Relaxed structures: amorphous Sb32Te55Se13

A learned potential made each cell by melting and quenching, and DFT then relaxed it at 0 K.

A cell of the glass, with its volume free (32 Sb, 13 Se and 55 Te atoms), relaxed in r2SCAN+rVV10:
100
Lattice="15.198 0 0 0 15.198 0 0 0 15.198" pbc="T T T"
Te 11.527 5.356 0.214
Sb 3.185 3.446 0.268
Sb 7.608 3.364 0.533
Te 1.59 13.241 0.655
Te 14.141 12.513 1.036
Sb 3.185 10.914 1.206
Te 7.676 14.458 1.324
Te 4.951 14.971 1.304
Se 1.282 5.204 1.536
Te 8.457 7.615 1.487
Se 5.188 5.26 1.557
Sb 6.972 11.357 1.642
Sb 11.546 1.495 2.036
Te 1.016 1.186 2.214
Sb 3.245 6.927 2.168
Te 0.475 9.168 2.276
Te 10.971 13.933 2.374
Te 6.193 8.717 2.66
Se 12.514 6.201 3.028
Te 14.677 3.295 3.127
Se 9.356 2.344 3.205
Se 11.928 10.241 3.237
Te 4.721 12.326 3.152
Te 5.413 2.514 3.69
Sb 6.516 5.09 3.989
Sb 8.706 14.68 4.006
Sb 13.63 8.56 4.195
Se 12.987 1.637 4.299
Te 8.174 11.826 4.395
Te 2.347 0.617 4.561
Te 10.542 5.97 4.559
Te 1.633 13.184 4.91
Sb 2.682 4.101 5.072
Te 4.332 6.407 5.307
Sb 10.318 10.036 5.316
Sb 14.032 13.229 5.411
Sb 10.612 3.186 5.51
Te 5.996 0.379 5.565
Te 15.085 10.598 5.822
Te 8.044 4.133 6.516
Te 0.533 5.339 6.515
Te 7.513 8.396 6.554
Te 3.745 10.265 6.739
Se 11.18 11.958 6.855
Te 12.119 8.039 7.085
Te 9.815 0.332 7.324
Sb 14.766 2.759 7.252
Te 3.847 2.945 7.377
Te 2.18 8.073 7.426
Te 6.41 12.706 7.434
Sb 7.354 1.699 7.861
Se 14.199 14.151 7.85
Te 12.358 3.996 8.032
Sb 9.268 6.98 8.219
Sb 13.021 10.492 8.201
Sb 5.89 9.645 8.522
Te 3.068 14.663 8.492
Sb 1.03 12.638 8.844
Sb 2.541 4.447 9.342
Te 15.085 8.168 9.35
Sb 11.466 1.558 9.509
Te 4.817 7.089 9.511
Sb 8.797 13.163 9.454
Se 0.387 2.931 9.748
Te 7.196 5.739 10.01
Sb 5.176 13.295 9.96
Te 9.169 2.905 10.405
Se 7.161 14.94 10.523
Te 3.251 10.77 10.556
Te 11.477 10.172 10.748
Sb 9.423 8.206 10.836
Se 11.198 6.163 10.945
Te 4.254 2.825 11.024
Te 11.216 13.991 11.045
Sb 2.151 0.795 11.115
Te 7.573 10.923 11.091
Te 0.016 13.46 11.357
Sb 1.797 8.502 11.45
Sb 13.083 7.803 11.758
Te 15.073 5.639 12.386
Se 3.881 14.492 12.521
Te 12.716 2.041 12.551
Sb 2.319 12.381 12.838
Sb 10.327 3.939 12.967
Te 3.605 5.149 13.187
Te 0.026 9.868 13.226
Te 7.455 4.943 13.338
Te 1.276 1.781 13.904
Te 8.575 10.995 13.86
Sb 10.808 14.028 13.855
Te 8.004 7.728 13.984
Sb 14.324 3.644 14.242
Te 11.305 11.28 14.344
Te 5.066 11.344 14.385
Te 5.589 1.757 14.472
Te 3.212 7.676 14.51
Se 9.541 1.997 14.611
Te 12.171 7.906 14.632
Te 13.445 14.813 14.597
Sb 0.204 7.527 14.964

A cell of the glass, with its volume free (32 Sb, 13 Se and 55 Te atoms), relaxed in r2SCAN+rVV10:
100
Lattice="15.1427 0 0 0 15.1427 0 0 0 15.1427" pbc="T T T"
Te 8.207 12.661 0.01
Sb 5.373 13.272 0.123
Sb 2.867 4.256 0.262
Te 11.36 8.924 0.258
Te 10.299 1.049 0.508
Sb 8.167 3.414 0.535
Sb 1.161 13.246 0.546
Te 2.813 0.384 0.587
Te 6.271 1.32 0.738
Se 11.434 4.762 0.928
Te 8.744 8.036 0.866
Sb 11.574 11.679 1.047
Te 6.107 5.508 1.081
Sb 0.067 7.346 1.082
Sb 8.235 14.736 1.947
Te 14.296 1.369 2.035
Se 13.975 11.157 2.008
Se 0.961 4.525 2.104
Sb 11.305 2.659 2.638
Se 1.562 8.496 2.931
Se 5.469 8.56 2.947
Sb 7.834 9.833 2.902
Te 5.6 12.837 3.023
Te 8.655 3.567 3.326
Te 1.382 13.301 3.404
Te 10.307 11.774 3.548
Te 13.154 7.875 3.632
Sb 3.74 14.89 3.801
Te 10.762 6.419 3.857
Te 4.546 3.754 4.013
Sb 2.089 6.154 3.955
Te 13.62 14.738 4.117
Te 10.888 0.137 4.585
Se 13.801 3.989 4.616
Sb 6.421 6.317 4.898
Sb 4.521 10.028 4.954
Te 6.341 1.749 5.114
Te 8.92 8.28 5.143
Te 2.233 2.591 5.214
Te 12.667 11.771 5.388
Sb 14.719 6.249 5.523
Te 7.713 14.231 5.882
Te 10.549 2.427 6.22
Te 4.228 7.531 6.34
Te 6.924 10.555 6.346
Te 3.49 13.986 6.569
Te 0.27 11.981 6.719
Sb 13.137 3.272 7.016
Te 0.127 9.245 7.143
Te 14.793 0.95 7.172
Sb 4.259 1.67 7.188
Te 10.527 5.557 7.206
Te 7.468 4.954 7.316
Sb 12.507 8.174 7.523
Te 11.446 10.819 7.696
Te 4.643 4.534 7.929
Sb 6.105 13.501 8.085
Te 9.242 13.639 8.18
Te 1.073 4.993 8.298
Te 3.515 10.58 8.514
Sb 5.934 9.053 8.958
Te 6.221 0.929 9.302
Sb 9.463 1.151 9.334
Te 0.636 13.015 9.311
Sb 2.104 8.29 9.451
Te 2.637 1.499 9.78
Te 10.585 4.533 9.826
Se 8.74 8.035 9.809
Se 11.888 15.057 9.848
Sb 14.93 1.212 10
Sb 14.07 10.54 10.132
Te 14.396 4.08 10.212
Te 12.72 7.878 10.281
Sb 8.04 5.596 10.484
Sb 3.498 4.39 10.56
Te 4.407 7.346 10.931
Te 6.614 10.976 11.035
Te 10.118 11.444 11.269
Se 8.794 0.505 11.793
Te 1.009 9.517 11.866
Sb 3.567 11.691 12.037
Sb 9.845 8.701 12.14
Te 12.665 11.769 12.283
Se 5.136 13.892 12.281
Sb 11.29 0.075 12.368
Te 12.089 2.857 12.434
Sb 0.775 5.729 12.365
Te 1.251 13.563 12.41
Te 5.447 3.479 12.489
Sb 3.201 0.438 12.751
Se 8.738 5.736 13.051
Se 1.27 3.393 13.424
Te 7.34 9.466 13.378
Sb 6.16 6.144 13.488
Se 13.658 6.158 13.617
Te 2.553 6.969 14.511
Sb 13.44 3.794 14.771
Te 3.909 10.886 14.761
Te 14.693 9.911 14.981
Te 13.907 14.78 15.107

A cell of the glass, with its volume free (32 Sb, 13 Se and 55 Te atoms), relaxed in r2SCAN+rVV10:
100
Lattice="15.079 0 0 0 15.079 0 0 0 15.079" pbc="T T T"
Te 6.246 6.448 0.076
Sb 0.267 10.166 0.058
Te 8.664 12.671 0.055
Te 14.322 0.324 0.411
Te 4.046 4.854 0.705
Sb 8.352 4.764 1.15
Te 8.974 8.935 1.126
Te 2.344 12.013 1.14
Sb 6.043 13.028 1.144
Te 12.362 12.064 1.4
Te 6.805 0.701 1.471
Te 0.86 3.358 1.803
Sb 5.935 9.243 1.987
Sb 11.47 0.043 2.385
Te 1.069 6.34 2.397
Sb 13.547 5.411 2.669
Te 12.553 8.152 2.723
Te 0.109 9.174 2.792
Sb 14.985 13.611 2.843
Te 9.405 6.829 2.882
Sb 9.468 11.416 2.922
Te 10.74 2.867 2.984
Sb 4.627 2.458 3.101
Te 3.299 10.279 3.109
Se 6.758 11.593 3.304
Se 2.044 0.039 3.482
Te 6.781 4.144 3.849
Sb 8.335 1.61 3.976
Se 9.668 14.113 4.021
Se 13.346 0.166 4.189
Sb 0.734 2.213 4.418
Te 5.589 0.195 4.693
Te 3.084 3.619 5.283
Se 0.751 11.96 5.319
Te 7.233 8.398 5.354
Te 9.995 10.05 5.441
Te 12.513 11.341 5.435
Te 13.805 4.691 5.483
Sb 1.089 6.293 5.983
Sb 2.633 13.705 5.987
Te 3.526 8.391 6.079
Te 10.001 5.265 6.248
Se 14.68 8.462 6.373
Te 5.592 10.282 6.755
Te 8.422 1.998 6.996
Sb 10.441 0.032 7.106
Te 4.533 1.091 7.135
Te 7.577 12.894 7.141
Sb 12.144 7.021 7.162
Sb 1.367 10.158 7.288
Te 0.391 14.974 7.258
Se 12.305 1.865 7.523
Te 5.781 5.134 7.551
Sb 8.026 7.049 7.89
Te 12.441 12.655 7.865
Te 1.263 2.447 8.307
Se 3.505 12.257 8.293
Sb 10.57 3.619 8.479
Te 10.559 8.953 8.656
Te 1.413 5.642 8.771
Sb 5.475 14.035 8.811
Sb 3.834 7.212 8.961
Te 12.724 5.454 9.436
Te 6.564 9.149 9.428
Te 14.345 11.28 9.41
Sb 8.964 11.899 9.54
Sb 1.199 13.549 9.879
Te 10.09 14.592 10.02
Te 7.767 1.129 10.111
Sb 6.101 4.152 10.203
Sb 14.21 2.452 10.272
Te 2.305 9.409 10.321
Te 8.703 5.291 10.579
Te 3.475 0.581 10.957
Se 14.178 14.951 10.967
Sb 10.889 8.286 11.422
Te 6.824 12.479 11.392
Te 4.499 5.986 11.624
Te 7.929 7.817 11.8
Sb 0.913 7.62 12.051
Se 13.847 9.149 12.135
Te 10.82 11.025 12.133
Te 11.477 2.211 12.338
Te 0.666 3.397 12.549
Te 1.729 12.514 12.715
Te 7.218 0.713 12.855
Sb 1.036 0.518 13.101
Sb 4.232 13.918 13.057
Sb 7.928 10.64 13.274
Sb 4.052 3.212 13.405
Se 6.743 3.142 13.516
Te 10.65 15.015 13.741
Te 13.926 5.633 13.933
Sb 12.983 13.321 14.035
Se 9.977 5.649 14.214
Se 2.029 8.465 14.257
Te 12.88 8.277 14.501
Te 5.265 10.287 14.526
Sb 11.756 3.878 14.665
Te 3.333 0.799 15.02

A cell of the glass, with its volume free (32 Sb, 13 Se and 55 Te atoms), relaxed in r2SCAN+rVV10:
100
Lattice="15.1097 0 0 0 15.1097 0 0 0 15.1097" pbc="T T T"
Se 6.568 9.086 0.458
Te 0.12 9.578 0.522
Sb 4.075 9.897 0.655
Sb 8.637 5.119 0.782
Sb 12.887 7.97 1.086
Sb 13.131 12.238 1.272
Te 0.596 1.001 1.356
Sb 1.84 7.009 1.422
Te 4.473 12.539 1.696
Te 2.854 4.24 1.933
Sb 5.351 1.708 2.029
Se 7.257 0.001 2.087
Te 11.673 14.573 2.082
Te 9.626 2.903 2.232
Sb 0.032 3.736 2.396
Te 6.329 5.577 2.556
Se 9.458 7.775 2.569
Sb 7.279 9.137 3.01
Te 8.619 11.617 2.992
Te 3.485 8.62 3.118
Te 0.319 12.803 3.07
Te 12.297 9.979 3.195
Se 15.002 6.636 3.386
Sb 0.086 10.01 3.396
Sb 12.066 3.441 3.538
Te 3.21 0.48 3.662
Sb 6.341 13.125 3.799
Te 6.235 3.383 4.272
Se 11.934 5.869 4.34
Sb 13.257 14.919 4.487
Sb 9.345 6.166 4.78
Sb 3.143 3.426 4.959
Te 0.232 3.064 5.155
Se 3.063 6.018 5.558
Te 11.406 1.702 5.701
Sb 0.524 6.207 5.922
Te 5.332 11.145 5.889
Te 12.434 12.591 5.854
Te 4.916 0.353 6.042
Te 8.572 14.06 6.055
Te 9.517 8.523 6.433
Te 1.006 9.095 6.406
Te 6.502 6.281 6.499
Te 1.243 12.87 6.671
Te 12.229 8.631 6.873
Te 7.438 1.153 7.51
Sb 4.801 8.293 7.525
Sb 7.681 11.609 7.475
Sb 3.213 2.101 7.639
Te 10.111 4.644 7.696
Te 0.225 0.169 7.765
Sb 11.086 14.158 7.835
Te 3.245 11.96 8.403
Te 14.005 3.01 8.486
Sb 12.296 6.24 8.659
Te 5.48 3.436 8.797
Sb 8.399 6.681 8.795
Te 1.229 4.478 8.901
Te 0.219 8.589 9.029
Se 6.697 9.193 9.107
Se 10.397 12.026 9.164
Sb 14.207 11.535 9.268
Te 3.834 6.426 9.548
Se 6.625 13.16 9.451
Te 13.477 14.39 9.768
Te 9.193 1.068 9.915
Te 3.618 0.181 10.278
Te 10.767 7.761 10.519
Te 1.521 11.984 10.677
Te 2.451 8.485 10.763
Sb 5.492 11.05 10.846
Te 7.765 4.772 11.015
Sb 8.869 13.447 10.963
Te 12.793 4.124 11.062
Sb 5.344 2.151 11.417
Te 0.012 5.572 11.557
Te 13.341 10.376 11.74
Te 3.416 4.177 12.085
Te 0.244 1.518 12.239
Te 7.918 10.678 12.255
Te 10.941 1.107 12.494
Sb 12.121 12.791 12.453
Sb 2.215 14.455 12.575
Te 6.885 6.788 12.672
Te 11.034 5.962 12.842
Se 7.153 14.642 13.132
Se 4.489 12.148 13.197
Se 14.178 13.527 13.975
Se 3.247 7.369 14.087
Sb 4.931 5.42 14.22
Te 11.073 8.759 14.153
Te 4.03 0.887 14.268
Sb 1.931 2.795 14.317
Te 7.385 2.981 14.414
Sb 13.467 0.934 14.521
Te 14.611 5.706 14.542
Sb 6.762 12.334 14.464
Sb 9.043 0.659 14.6
Te 10.499 11.754 14.621
Te 12.292 4.307 15.108
